Relaxed structures from a DFT study of an adlayer of atomic Si on Si-terminated NiSi2(111)

They can include metastable forms and reference structures, such as a clean host or a free molecule. Learned potentials proposed many of the starting structures, and made any amorphous part.

A slab (Ni36Si73), relaxed in rev-vdW-DF2 with the first 54 atoms held:
109
Lattice="11.5344 0 0 -5.7672 9.9891 0 0 0 27.5" pbc="T T F"
Si 0 2.22 6
Si 3.845 2.22 6
Si 7.69 2.22 6
Si -1.922 5.55 6
Si 1.922 5.55 6
Si 5.767 5.55 6
Si -3.845 8.879 6
Si 0 8.879 6
Si 3.845 8.879 6
Ni 1.922 1.11 6.785
Ni 5.767 1.11 6.785
Ni 9.612 1.11 6.785
Ni 0 4.44 6.785
Ni 3.845 4.44 6.785
Ni 7.69 4.44 6.785
Ni -1.922 7.769 6.785
Ni 1.922 7.769 6.785
Ni 5.767 7.769 6.785
Si 0 0 7.57
Si 3.845 0 7.57
Si 7.69 0 7.57
Si -1.922 3.33 7.57
Si 1.922 3.33 7.57
Si 5.767 3.33 7.57
Si -3.845 6.659 7.57
Si 0 6.659 7.57
Si 3.845 6.659 7.57
Si 1.922 1.11 9.139
Si 5.767 1.11 9.139
Si 9.612 1.11 9.139
Si 0 4.44 9.139
Si 3.845 4.44 9.139
Si 7.69 4.44 9.139
Si -1.922 7.769 9.139
Si 1.922 7.769 9.139
Si 5.767 7.769 9.139
Ni 0 0 9.924
Ni 3.845 0 9.924
Ni 7.69 0 9.924
Ni -1.922 3.33 9.924
Ni 1.922 3.33 9.924
Ni 5.767 3.33 9.924
Ni -3.845 6.659 9.924
Ni 0 6.659 9.924
Ni 3.845 6.659 9.924
Si 0 2.22 10.709
Si 3.845 2.22 10.709
Si 7.69 2.22 10.709
Si -1.922 5.55 10.709
Si 1.922 5.55 10.709
Si 5.767 5.55 10.709
Si -3.845 8.879 10.709
Si 0 8.879 10.709
Si 3.845 8.879 10.709
Si -1.905 3.32 12.27
Si 1.952 3.321 12.275
Si 5.81 3.32 12.27
Si -3.815 6.627 12.27
Si 0.033 6.642 12.283
Si 3.874 6.643 12.282
Si -5.745 9.968 12.275
Si -1.883 9.966 12.275
Si 1.954 9.969 12.283
Ni 0.004 2.217 13.032
Ni 3.903 2.216 13.03
Ni -3.813 8.831 13.03
Ni 7.722 2.199 13.079
Ni -1.889 5.532 13.079
Ni 1.955 5.529 13.067
Ni 5.797 5.532 13.08
Ni 0.034 8.86 13.066
Ni 3.878 8.86 13.067
Si 1.954 1.091 13.698
Si 5.798 1.09 13.879
Si 9.648 1.09 13.882
Si 0.036 4.418 13.882
Si 3.879 4.416 13.882
Si 7.722 4.421 13.88
Si 1.958 7.749 13.878
Si -1.89 7.753 13.879
Si 5.804 7.751 13.882
Si 0.041 2.196 15.423
Si 3.909 2.196 15.421
Si -3.792 8.835 15.421
Si 7.742 2.18 15.471
Si -1.862 5.524 15.471
Si 1.976 5.523 15.466
Si 5.81 5.524 15.47
Si 0.056 8.846 15.465
Si 3.895 8.845 15.466
Ni 1.974 1.079 15.889
Ni 5.807 1.071 16.194
Ni 9.676 1.07 16.197
Ni 0.066 4.403 16.197
Ni 3.885 4.401 16.196
Ni 7.743 4.409 16.184
Ni 1.976 7.738 16.177
Ni -1.869 7.754 16.194
Ni 5.821 7.753 16.196
Si -1.856 3.291 16.91
Si 5.802 3.29 16.91
Si -3.793 6.649 16.91
Si 0.048 6.63 16.913
Si 3.898 6.628 16.918
Si 1.972 9.962 16.913
Si 0.154 0.029 17.012
Si 3.79 0.032 17.014
Si 1.974 3.181 17.012
Si 1.965 1.085 18.373

A slab (Ni36Si73), relaxed in rev-vdW-DF2 with the first 54 atoms held:
109
Lattice="11.5344 0 0 -5.7672 9.9891 0 0 0 27.5" pbc="T T F"
Si 0 2.22 6
Si 3.845 2.22 6
Si 7.69 2.22 6
Si -1.922 5.55 6
Si 1.922 5.55 6
Si 5.767 5.55 6
Si -3.845 8.879 6
Si 0 8.879 6
Si 3.845 8.879 6
Ni 1.922 1.11 6.785
Ni 5.767 1.11 6.785
Ni 9.612 1.11 6.785
Ni 0 4.44 6.785
Ni 3.845 4.44 6.785
Ni 7.69 4.44 6.785
Ni -1.922 7.769 6.785
Ni 1.922 7.769 6.785
Ni 5.767 7.769 6.785
Si 0 0 7.57
Si 3.845 0 7.57
Si 7.69 0 7.57
Si -1.922 3.33 7.57
Si 1.922 3.33 7.57
Si 5.767 3.33 7.57
Si -3.845 6.659 7.57
Si 0 6.659 7.57
Si 3.845 6.659 7.57
Si 1.922 1.11 9.139
Si 5.767 1.11 9.139
Si 9.612 1.11 9.139
Si 0 4.44 9.139
Si 3.845 4.44 9.139
Si 7.69 4.44 9.139
Si -1.922 7.769 9.139
Si 1.922 7.769 9.139
Si 5.767 7.769 9.139
Ni 0 0 9.924
Ni 3.845 0 9.924
Ni 7.69 0 9.924
Ni -1.922 3.33 9.924
Ni 1.922 3.33 9.924
Ni 5.767 3.33 9.924
Ni -3.845 6.659 9.924
Ni 0 6.659 9.924
Ni 3.845 6.659 9.924
Si 0 2.22 10.709
Si 3.845 2.22 10.709
Si 7.69 2.22 10.709
Si -1.922 5.55 10.709
Si 1.922 5.55 10.709
Si 5.767 5.55 10.709
Si -3.845 8.879 10.709
Si 0 8.879 10.709
Si 3.845 8.879 10.709
Si -1.908 3.321 12.282
Si 1.946 3.299 12.272
Si 5.793 3.311 12.276
Si -3.816 6.646 12.276
Si 0.031 6.632 12.268
Si 3.886 6.636 12.27
Si -5.729 9.984 12.272
Si -1.89 9.971 12.27
Si 1.961 9.976 12.268
Ni 1.956 5.508 13.043
Ni 0.042 8.855 13.038
Ni 3.897 8.87 13.043
Ni 0.009 2.215 13.083
Ni 3.872 2.189 13.072
Ni 7.707 2.189 13.078
Ni -1.887 5.549 13.078
Ni 5.802 5.529 13.067
Ni -3.804 8.872 13.072
Si 1.993 7.728 13.778
Si 1.933 1.104 13.862
Si 5.791 1.084 13.861
Si 9.629 1.086 13.878
Si 0.03 4.437 13.878
Si 3.886 4.411 13.852
Si 7.728 4.418 13.854
Si 5.812 7.748 13.851
Si -1.888 7.762 13.861
Si 2.003 5.483 15.416
Si 0.124 8.807 15.357
Si 3.942 8.842 15.416
Si -0.006 2.223 15.462
Si 3.881 2.18 15.453
Si 7.699 2.17 15.469
Si 5.829 5.514 15.458
Si -1.875 5.566 15.469
Si -3.792 8.867 15.453
Ni 2.051 7.695 16.053
Ni 5.779 1.004 16.179
Ni 1.884 1.132 16.167
Ni 9.621 1.072 16.194
Ni 3.916 4.381 16.163
Ni 7.748 4.406 16.155
Ni 0.038 4.451 16.194
Ni 5.853 7.737 16.163
Ni -1.825 7.812 16.179
Si -1.881 3.306 16.9
Si 1.958 3.337 16.91
Si 5.824 3.274 16.916
Si -3.768 6.638 16.915
Si 3.918 6.617 16.883
Si 0.101 6.685 16.92
Si 1.95 9.889 16.92
Si 5.779 9.955 16.91
Si 3.696 0.086 16.989
Si -0.289 9.046 18.095

A slab (Ni36Si75), relaxed in rev-vdW-DF2 with the first 54 atoms held:
111
Lattice="11.5344 0 0 -5.7672 9.9891 0 0 0 27.5" pbc="T T F"
Si 0 2.22 6
Si 3.845 2.22 6
Si 7.69 2.22 6
Si -1.922 5.55 6
Si 1.922 5.55 6
Si 5.767 5.55 6
Si -3.845 8.879 6
Si 0 8.879 6
Si 3.845 8.879 6
Ni 1.922 1.11 6.785
Ni 5.767 1.11 6.785
Ni 9.612 1.11 6.785
Ni 0 4.44 6.785
Ni 3.845 4.44 6.785
Ni 7.69 4.44 6.785
Ni -1.922 7.769 6.785
Ni 1.922 7.769 6.785
Ni 5.767 7.769 6.785
Si 0 0 7.57
Si 3.845 0 7.57
Si 7.69 0 7.57
Si -1.922 3.33 7.57
Si 1.922 3.33 7.57
Si 5.767 3.33 7.57
Si -3.845 6.659 7.57
Si 0 6.659 7.57
Si 3.845 6.659 7.57
Si 1.922 1.11 9.139
Si 5.767 1.11 9.139
Si 9.612 1.11 9.139
Si 0 4.44 9.139
Si 3.845 4.44 9.139
Si 7.69 4.44 9.139
Si -1.922 7.769 9.139
Si 1.922 7.769 9.139
Si 5.767 7.769 9.139
Ni 0 0 9.924
Ni 3.845 0 9.924
Ni 7.69 0 9.924
Ni -1.922 3.33 9.924
Ni 1.922 3.33 9.924
Ni 5.767 3.33 9.924
Ni -3.845 6.659 9.924
Ni 0 6.659 9.924
Ni 3.845 6.659 9.924
Si 0 2.22 10.709
Si 3.845 2.22 10.709
Si 7.69 2.22 10.709
Si -1.922 5.55 10.709
Si 1.922 5.55 10.709
Si 5.767 5.55 10.709
Si -3.845 8.879 10.709
Si 0 8.879 10.709
Si 3.845 8.879 10.709
Si -1.895 3.32 12.286
Si 1.941 3.319 12.287
Si 5.789 3.311 12.286
Si -3.827 6.649 12.287
Si 0.022 6.64 12.286
Si 3.872 6.65 12.286
Si -5.745 9.97 12.286
Si -1.895 9.979 12.286
Si 1.941 9.978 12.287
Ni 0.024 2.179 13.046
Ni 3.846 2.219 13.044
Ni 7.737 2.219 13.045
Ni -1.921 5.549 13.044
Ni 1.97 5.549 13.045
Ni 5.791 5.509 13.046
Ni 0.024 8.839 13.045
Ni -3.798 8.878 13.046
Ni 3.846 8.878 13.044
Si 5.789 1.097 13.759
Si 0.022 4.427 13.759
Si 5.789 7.756 13.759
Si 1.948 1.096 13.927
Si 9.637 1.095 13.927
Si 3.87 4.424 13.927
Si 7.715 4.426 13.927
Si -1.898 7.754 13.927
Si 1.948 7.755 13.927
Si 0.038 2.183 15.478
Si 3.868 2.206 15.476
Si 7.74 2.205 15.478
Si -1.899 5.536 15.476
Si 1.974 5.535 15.478
Si 5.805 5.512 15.478
Si 0.038 8.842 15.478
Si -3.794 8.865 15.478
Si 3.868 8.866 15.476
Ni 5.806 1.088 15.954
Ni 0.038 4.417 15.954
Ni 5.806 7.747 15.954
Ni 1.96 1.087 16.242
Ni 9.65 1.089 16.242
Ni 3.883 4.418 16.242
Ni 7.727 4.417 16.242
Ni -1.884 7.748 16.241
Ni 1.96 7.747 16.242
Si 3.95 0.019 17.077
Si 7.651 0.023 17.082
Si 5.803 3.229 17.077
Si -1.818 3.349 17.077
Si 1.883 3.352 17.082
Si 0.036 6.559 17.077
Si 3.95 6.678 17.076
Si 7.65 6.682 17.082
Si 5.803 9.889 17.076
Si 5.796 1.093 18.406
Si 0.029 4.423 18.406
Si 5.797 7.752 18.408

A slab (Ni36Si75), relaxed in rev-vdW-DF2 with the first 54 atoms held:
111
Lattice="11.5344 0 0 -5.7672 9.9891 0 0 0 27.5" pbc="T T F"
Si 0 2.22 6
Si 3.845 2.22 6
Si 7.69 2.22 6
Si -1.922 5.55 6
Si 1.922 5.55 6
Si 5.767 5.55 6
Si -3.845 8.879 6
Si 0 8.879 6
Si 3.845 8.879 6
Ni 1.922 1.11 6.785
Ni 5.767 1.11 6.785
Ni 9.612 1.11 6.785
Ni 0 4.44 6.785
Ni 3.845 4.44 6.785
Ni 7.69 4.44 6.785
Ni -1.922 7.769 6.785
Ni 1.922 7.769 6.785
Ni 5.767 7.769 6.785
Si 0 0 7.57
Si 3.845 0 7.57
Si 7.69 0 7.57
Si -1.922 3.33 7.57
Si 1.922 3.33 7.57
Si 5.767 3.33 7.57
Si -3.845 6.659 7.57
Si 0 6.659 7.57
Si 3.845 6.659 7.57
Si 1.922 1.11 9.139
Si 5.767 1.11 9.139
Si 9.612 1.11 9.139
Si 0 4.44 9.139
Si 3.845 4.44 9.139
Si 7.69 4.44 9.139
Si -1.922 7.769 9.139
Si 1.922 7.769 9.139
Si 5.767 7.769 9.139
Ni 0 0 9.924
Ni 3.845 0 9.924
Ni 7.69 0 9.924
Ni -1.922 3.33 9.924
Ni 1.922 3.33 9.924
Ni 5.767 3.33 9.924
Ni -3.845 6.659 9.924
Ni 0 6.659 9.924
Ni 3.845 6.659 9.924
Si 0 2.22 10.709
Si 3.845 2.22 10.709
Si 7.69 2.22 10.709
Si -1.922 5.55 10.709
Si 1.922 5.55 10.709
Si 5.767 5.55 10.709
Si -3.845 8.879 10.709
Si 0 8.879 10.709
Si 3.845 8.879 10.709
Si -1.914 3.316 12.284
Si 1.953 3.312 12.28
Si 5.821 3.315 12.282
Si -3.815 6.642 12.276
Si 0.016 6.659 12.284
Si 3.887 6.662 12.283
Si -1.883 9.949 12.282
Si 1.951 9.973 12.295
Si 5.786 9.951 12.283
Ni 0.001 2.184 13
Ni 3.908 2.183 12.999
Ni 1.953 5.566 13
Ni 7.722 2.196 13.098
Ni -1.902 5.538 13.062
Ni 5.808 5.537 13.057
Ni -3.814 8.85 13.057
Ni 0.037 8.863 13.098
Ni 3.867 8.866 13.095
Si 1.955 1.103 13.778
Si 0.041 4.416 13.782
Si 3.867 4.414 13.778
Si 5.797 1.092 13.931
Si 9.649 1.093 13.931
Si 7.718 4.424 13.912
Si 1.955 7.746 13.931
Si -1.895 7.752 13.912
Si 5.799 7.751 13.904
Si 0.003 2.166 15.394
Si 3.939 2.165 15.394
Si 1.97 5.573 15.394
Si 7.739 2.179 15.528
Si -1.869 5.518 15.469
Si 5.809 5.522 15.466
Si -3.8 8.857 15.466
Si 0.06 8.857 15.528
Si 3.875 8.861 15.521
Ni 1.973 1.166 16.008
Ni 0.123 4.368 16.01
Ni 3.821 4.367 16.008
Ni 7.735 4.404 16.215
Ni -1.869 7.747 16.215
Ni 5.802 7.749 16.206
Ni 5.806 1.087 16.256
Ni 9.672 1.09 16.251
Ni 1.97 7.726 16.251
Si 0.125 0.028 17.043
Si 3.883 6.537 17.043
Si -3.804 6.636 16.977
Si 1.969 9.962 16.998
Si 3.818 0.035 17.055
Si -1.797 3.341 17.053
Si 5.724 3.335 17.055
Si 0.053 6.545 17.053
Si 1.967 3.304 17.346
Si 1.969 1.008 18.432
Si 3.957 4.45 18.432
Si -0.033 4.459 18.43

A slab (Ni36Si75), relaxed in rev-vdW-DF2 with the first 54 atoms held:
111
Lattice="11.5344 0 0 -5.7672 9.9891 0 0 0 27.5" pbc="T T F"
Si 0 2.22 6
Si 3.845 2.22 6
Si 7.69 2.22 6
Si -1.922 5.55 6
Si 1.922 5.55 6
Si 5.767 5.55 6
Si -3.845 8.879 6
Si 0 8.879 6
Si 3.845 8.879 6
Ni 1.922 1.11 6.785
Ni 5.767 1.11 6.785
Ni 9.612 1.11 6.785
Ni 0 4.44 6.785
Ni 3.845 4.44 6.785
Ni 7.69 4.44 6.785
Ni -1.922 7.769 6.785
Ni 1.922 7.769 6.785
Ni 5.767 7.769 6.785
Si 0 0 7.57
Si 3.845 0 7.57
Si 7.69 0 7.57
Si -1.922 3.33 7.57
Si 1.922 3.33 7.57
Si 5.767 3.33 7.57
Si -3.845 6.659 7.57
Si 0 6.659 7.57
Si 3.845 6.659 7.57
Si 1.922 1.11 9.139
Si 5.767 1.11 9.139
Si 9.612 1.11 9.139
Si 0 4.44 9.139
Si 3.845 4.44 9.139
Si 7.69 4.44 9.139
Si -1.922 7.769 9.139
Si 1.922 7.769 9.139
Si 5.767 7.769 9.139
Ni 0 0 9.924
Ni 3.845 0 9.924
Ni 7.69 0 9.924
Ni -1.922 3.33 9.924
Ni 1.922 3.33 9.924
Ni 5.767 3.33 9.924
Ni -3.845 6.659 9.924
Ni 0 6.659 9.924
Ni 3.845 6.659 9.924
Si 0 2.22 10.709
Si 3.845 2.22 10.709
Si 7.69 2.22 10.709
Si -1.922 5.55 10.709
Si 1.922 5.55 10.709
Si 5.767 5.55 10.709
Si -3.845 8.879 10.709
Si 0 8.879 10.709
Si 3.845 8.879 10.709
Si -1.904 3.317 12.282
Si 1.94 3.318 12.286
Si 5.803 3.315 12.275
Si -3.817 6.646 12.275
Si 0.024 6.651 12.282
Si 3.852 6.662 12.284
Si -5.751 9.971 12.292
Si -1.89 9.95 12.284
Si 1.95 9.955 12.283
Ni 0.005 2.212 13.039
Ni 3.892 2.188 13.001
Ni 7.716 2.173 13.046
Ni 5.776 5.563 13.02
Ni -1.886 5.541 13.057
Ni 1.933 5.54 13.052
Ni -3.826 8.846 13.054
Ni 0.03 8.861 13.085
Ni 3.873 8.867 13.091
Si 1.953 1.101 13.767
Si 3.871 4.413 13.801
Si 7.699 4.422 13.775
Si 5.792 1.09 13.919
Si 9.639 1.101 13.921
Si 0.019 4.425 13.908
Si 1.949 7.748 13.925
Si -1.899 7.754 13.912
Si 5.793 7.754 13.921
Si 3.915 2.166 15.395
Si 5.781 5.562 15.418
Si 0.018 2.208 15.455
Si 7.739 2.168 15.459
Si -1.902 5.53 15.475
Si 1.96 5.534 15.46
Si 0.047 8.847 15.513
Si -3.812 8.87 15.471
Si 3.892 8.868 15.519
Ni 1.969 1.134 15.977
Ni 3.894 4.365 16.038
Ni 7.66 4.397 15.992
Ni 5.803 1.091 16.248
Ni 9.665 1.104 16.231
Ni 0.034 4.412 16.218
Ni 1.984 7.734 16.226
Ni -1.9 7.756 16.215
Ni 5.809 7.751 16.243
Si 0.022 6.63 16.976
Si 1.965 9.979 16.98
Si 0.117 0.039 17.057
Si 3.802 0.035 17.052
Si 1.974 3.281 17.134
Si 9.569 3.354 17.064
Si 3.904 6.552 17.066
Si 7.712 6.559 17.064
Si 5.806 3.32 17.153
Si 1.969 1.08 18.419
Si 3.918 4.443 18.437
Si 7.742 4.469 18.421

A slab (Ni36Si78), relaxed in rev-vdW-DF2 with the first 54 atoms held:
114
Lattice="11.5344 0 0 -5.7672 9.9891 0 0 0 27.5" pbc="T T F"
Si 0 2.22 6
Si 3.845 2.22 6
Si 7.69 2.22 6
Si -1.922 5.55 6
Si 1.922 5.55 6
Si 5.767 5.55 6
Si -3.845 8.879 6
Si 0 8.879 6
Si 3.845 8.879 6
Ni 1.922 1.11 6.785
Ni 5.767 1.11 6.785
Ni 9.612 1.11 6.785
Ni 0 4.44 6.785
Ni 3.845 4.44 6.785
Ni 7.69 4.44 6.785
Ni -1.922 7.769 6.785
Ni 1.922 7.769 6.785
Ni 5.767 7.769 6.785
Si 0 0 7.57
Si 3.845 0 7.57
Si 7.69 0 7.57
Si -1.922 3.33 7.57
Si 1.922 3.33 7.57
Si 5.767 3.33 7.57
Si -3.845 6.659 7.57
Si 0 6.659 7.57
Si 3.845 6.659 7.57
Si 1.922 1.11 9.139
Si 5.767 1.11 9.139
Si 9.612 1.11 9.139
Si 0 4.44 9.139
Si 3.845 4.44 9.139
Si 7.69 4.44 9.139
Si -1.922 7.769 9.139
Si 1.922 7.769 9.139
Si 5.767 7.769 9.139
Ni 0 0 9.924
Ni 3.845 0 9.924
Ni 7.69 0 9.924
Ni -1.922 3.33 9.924
Ni 1.922 3.33 9.924
Ni 5.767 3.33 9.924
Ni -3.845 6.659 9.924
Ni 0 6.659 9.924
Ni 3.845 6.659 9.924
Si 0 2.22 10.709
Si 3.845 2.22 10.709
Si 7.69 2.22 10.709
Si -1.922 5.55 10.709
Si 1.922 5.55 10.709
Si 5.767 5.55 10.709
Si -3.845 8.879 10.709
Si 0 8.879 10.709
Si 3.845 8.879 10.709
Si -1.884 3.306 12.278
Si 1.942 3.323 12.285
Si 5.813 3.322 12.281
Si -3.818 6.626 12.276
Si 0.043 6.641 12.274
Si 3.861 6.645 12.274
Si -1.891 9.97 12.286
Si 1.967 9.964 12.289
Si 5.773 9.968 12.282
Ni 3.887 2.223 13.025
Ni -1.865 5.521 13.032
Ni -3.835 8.846 13.012
Ni 0.041 8.858 13.049
Ni 0.018 2.204 13.074
Ni 7.743 2.193 13.07
Ni 1.947 5.533 13.073
Ni 5.779 5.544 13.054
Ni 3.876 8.845 13.092
Si 1.955 1.083 13.742
Si 5.802 1.096 13.802
Si 7.726 4.435 13.798
Si -1.902 7.74 13.78
Si 9.657 1.071 13.931
Si 0.034 4.417 13.922
Si 3.87 4.436 13.879
Si 1.958 7.745 13.912
Si 5.796 7.744 13.924
Si 3.874 2.246 15.396
Si -1.855 5.485 15.424
Si 5.772 5.539 15.447
Si -3.849 8.819 15.388
Si 0.057 8.843 15.43
Si 0.065 2.176 15.489
Si 7.782 2.172 15.464
Si 1.951 5.547 15.488
Si 3.902 8.822 15.514
Ni 2.011 1.048 15.971
Ni 7.714 4.424 16.043
Ni -1.922 7.721 16.03
Ni 5.791 1.119 16.086
Ni 0.044 4.397 16.243
Ni 3.855 4.421 16.188
Ni 1.931 7.766 16.239
Ni 9.676 1.063 16.261
Ni 5.846 7.723 16.282
Si -1.891 9.941 16.814
Si 5.802 3.337 16.946
Si -1.876 3.296 17.046
Si 3.873 6.631 17.006
Si 1.977 3.226 17.067
Si 0.002 6.64 17.058
Si -5.625 9.983 17.078
Si 1.946 9.973 17.058
Si -3.794 6.61 17.21
Si 1.932 1.131 18.387
Si 7.937 4.338 18.385
Si -1.811 7.591 18.408
Si 6.039 1.054 18.478
Si -1.796 9.928 19.236
Si 5.938 3.305 19.354

A slab (Ni36Si78), relaxed in rev-vdW-DF2 with the first 54 atoms held:
114
Lattice="11.5344 0 0 -5.7672 9.9891 0 0 0 27.5" pbc="T T F"
Si 0 2.22 6
Si 3.845 2.22 6
Si 7.69 2.22 6
Si -1.922 5.55 6
Si 1.922 5.55 6
Si 5.767 5.55 6
Si -3.845 8.879 6
Si 0 8.879 6
Si 3.845 8.879 6
Ni 1.922 1.11 6.785
Ni 5.767 1.11 6.785
Ni 9.612 1.11 6.785
Ni 0 4.44 6.785
Ni 3.845 4.44 6.785
Ni 7.69 4.44 6.785
Ni -1.922 7.769 6.785
Ni 1.922 7.769 6.785
Ni 5.767 7.769 6.785
Si 0 0 7.57
Si 3.845 0 7.57
Si 7.69 0 7.57
Si -1.922 3.33 7.57
Si 1.922 3.33 7.57
Si 5.767 3.33 7.57
Si -3.845 6.659 7.57
Si 0 6.659 7.57
Si 3.845 6.659 7.57
Si 1.922 1.11 9.139
Si 5.767 1.11 9.139
Si 9.612 1.11 9.139
Si 0 4.44 9.139
Si 3.845 4.44 9.139
Si 7.69 4.44 9.139
Si -1.922 7.769 9.139
Si 1.922 7.769 9.139
Si 5.767 7.769 9.139
Ni 0 0 9.924
Ni 3.845 0 9.924
Ni 7.69 0 9.924
Ni -1.922 3.33 9.924
Ni 1.922 3.33 9.924
Ni 5.767 3.33 9.924
Ni -3.845 6.659 9.924
Ni 0 6.659 9.924
Ni 3.845 6.659 9.924
Si 0 2.22 10.709
Si 3.845 2.22 10.709
Si 7.69 2.22 10.709
Si -1.922 5.55 10.709
Si 1.922 5.55 10.709
Si 5.767 5.55 10.709
Si -3.845 8.879 10.709
Si 0 8.879 10.709
Si 3.845 8.879 10.709
Si -1.889 3.31 12.275
Si 1.949 3.314 12.276
Si 5.796 3.313 12.279
Si -3.816 6.643 12.279
Si 0.033 6.64 12.275
Si 3.871 6.644 12.276
Si -5.741 9.973 12.276
Si -1.894 9.972 12.279
Si 1.955 9.97 12.275
Ni 0.03 2.202 13.058
Ni 3.872 2.204 13.053
Ni 7.729 2.197 13.052
Ni -1.883 5.526 13.052
Ni 1.952 5.532 13.058
Ni 5.795 5.533 13.053
Ni -3.817 8.863 13.053
Ni 0.039 8.856 13.052
Ni 3.874 8.862 13.058
Si 5.8 1.09 13.81
Si 7.723 4.42 13.81
Si -1.889 7.75 13.81
Si 1.957 1.09 13.856
Si 9.649 1.088 13.859
Si 0.037 4.418 13.858
Si 3.879 4.42 13.856
Si 1.96 7.747 13.859
Si 5.801 7.75 13.856
Si 0.064 2.182 15.445
Si 7.751 2.184 15.442
Si -1.861 5.513 15.442
Si 1.987 5.512 15.445
Si 0.061 8.843 15.442
Si 3.909 8.842 15.445
Si 3.878 2.201 15.451
Si 5.8 5.531 15.451
Si -3.812 8.86 15.451
Ni 5.798 1.091 16.086
Ni 7.721 4.421 16.086
Ni -1.891 7.75 16.086
Ni 1.97 1.082 16.156
Ni 9.663 1.081 16.16
Ni 0.052 4.409 16.16
Ni 3.893 4.412 16.156
Ni 1.974 7.739 16.16
Ni 5.816 7.742 16.156
Si 1.971 3.301 16.929
Si 3.893 6.631 16.929
Si -5.719 9.961 16.929
Si -1.836 3.28 16.967
Si 5.807 3.306 16.98
Si -3.805 6.636 16.982
Si 0.086 6.609 16.967
Si 2.007 9.94 16.966
Si -1.883 9.965 16.98
Si 6.203 0.859 18.471
Si 8.127 4.188 18.47
Si -1.485 7.517 18.47
Si 6.179 3.094 19.348
Si -3.431 6.421 19.348
Si -1.512 9.751 19.348

A slab (Ni36Si78), relaxed in rev-vdW-DF2 with the first 54 atoms held:
114
Lattice="11.5344 0 0 -5.7672 9.9891 0 0 0 27.5" pbc="T T F"
Si 0 2.22 6
Si 3.845 2.22 6
Si 7.69 2.22 6
Si -1.922 5.55 6
Si 1.922 5.55 6
Si 5.767 5.55 6
Si -3.845 8.879 6
Si 0 8.879 6
Si 3.845 8.879 6
Ni 1.922 1.11 6.785
Ni 5.767 1.11 6.785
Ni 9.612 1.11 6.785
Ni 0 4.44 6.785
Ni 3.845 4.44 6.785
Ni 7.69 4.44 6.785
Ni -1.922 7.769 6.785
Ni 1.922 7.769 6.785
Ni 5.767 7.769 6.785
Si 0 0 7.57
Si 3.845 0 7.57
Si 7.69 0 7.57
Si -1.922 3.33 7.57
Si 1.922 3.33 7.57
Si 5.767 3.33 7.57
Si -3.845 6.659 7.57
Si 0 6.659 7.57
Si 3.845 6.659 7.57
Si 1.922 1.11 9.139
Si 5.767 1.11 9.139
Si 9.612 1.11 9.139
Si 0 4.44 9.139
Si 3.845 4.44 9.139
Si 7.69 4.44 9.139
Si -1.922 7.769 9.139
Si 1.922 7.769 9.139
Si 5.767 7.769 9.139
Ni 0 0 9.924
Ni 3.845 0 9.924
Ni 7.69 0 9.924
Ni -1.922 3.33 9.924
Ni 1.922 3.33 9.924
Ni 5.767 3.33 9.924
Ni -3.845 6.659 9.924
Ni 0 6.659 9.924
Ni 3.845 6.659 9.924
Si 0 2.22 10.709
Si 3.845 2.22 10.709
Si 7.69 2.22 10.709
Si -1.922 5.55 10.709
Si 1.922 5.55 10.709
Si 5.767 5.55 10.709
Si -3.845 8.879 10.709
Si 0 8.879 10.709
Si 3.845 8.879 10.709
Si -1.898 3.322 12.274
Si 1.936 3.325 12.281
Si 5.806 3.33 12.279
Si -3.812 6.652 12.284
Si 0.028 6.655 12.28
Si 3.88 6.668 12.289
Si -5.744 9.951 12.29
Si -1.899 9.953 12.285
Si 1.958 9.96 12.282
Ni 0.01 2.183 13.031
Ni 3.868 2.204 12.98
Ni 7.731 2.192 13.024
Ni 1.96 5.557 13.045
Ni -1.895 5.552 13.06
Ni 5.802 5.562 13.055
Ni -3.82 8.848 13.089
Ni 0.031 8.86 13.063
Ni 3.873 8.873 13.101
Si 1.958 1.098 13.802
Si 5.795 1.105 13.82
Si 0.027 4.421 13.785
Si 3.886 4.416 13.799
Si 9.627 1.096 13.937
Si 7.718 4.413 13.851
Si -1.888 7.761 13.937
Si 1.946 7.771 13.921
Si 5.795 7.76 13.959
Si 3.89 2.194 15.34
Si 0.022 2.153 15.414
Si 7.748 2.158 15.42
Si 1.972 5.575 15.432
Si -1.884 5.555 15.469
Si 5.823 5.572 15.463
Si -3.806 8.858 15.52
Si 0.051 8.882 15.478
Si 3.893 8.873 15.54
Ni 0.059 4.381 16.033
Ni 1.999 1.128 16.05
Ni 5.768 1.154 16.074
Ni 3.903 4.38 16.062
Ni 7.718 4.366 16.116
Ni 9.665 1.11 16.29
Ni -1.876 7.763 16.267
Ni 1.964 7.753 16.25
Ni 5.816 7.756 16.286
Si 1.975 3.309 16.894
Si 0.092 0.034 17.089
Si 7.665 0.032 17.084
Si -3.8 6.602 17.098
Si 0.045 6.618 17.078
Si 3.874 6.603 17.064
Si 3.902 0.011 17.212
Si -1.882 3.318 17.181
Si 5.82 3.293 17.355
Si 1.934 1.007 18.44
Si -0.04 4.546 18.383
Si 3.924 4.56 18.431
Si 5.846 1.031 18.485
Si 7.776 4.532 18.503
Si 1.92 3.361 19.347
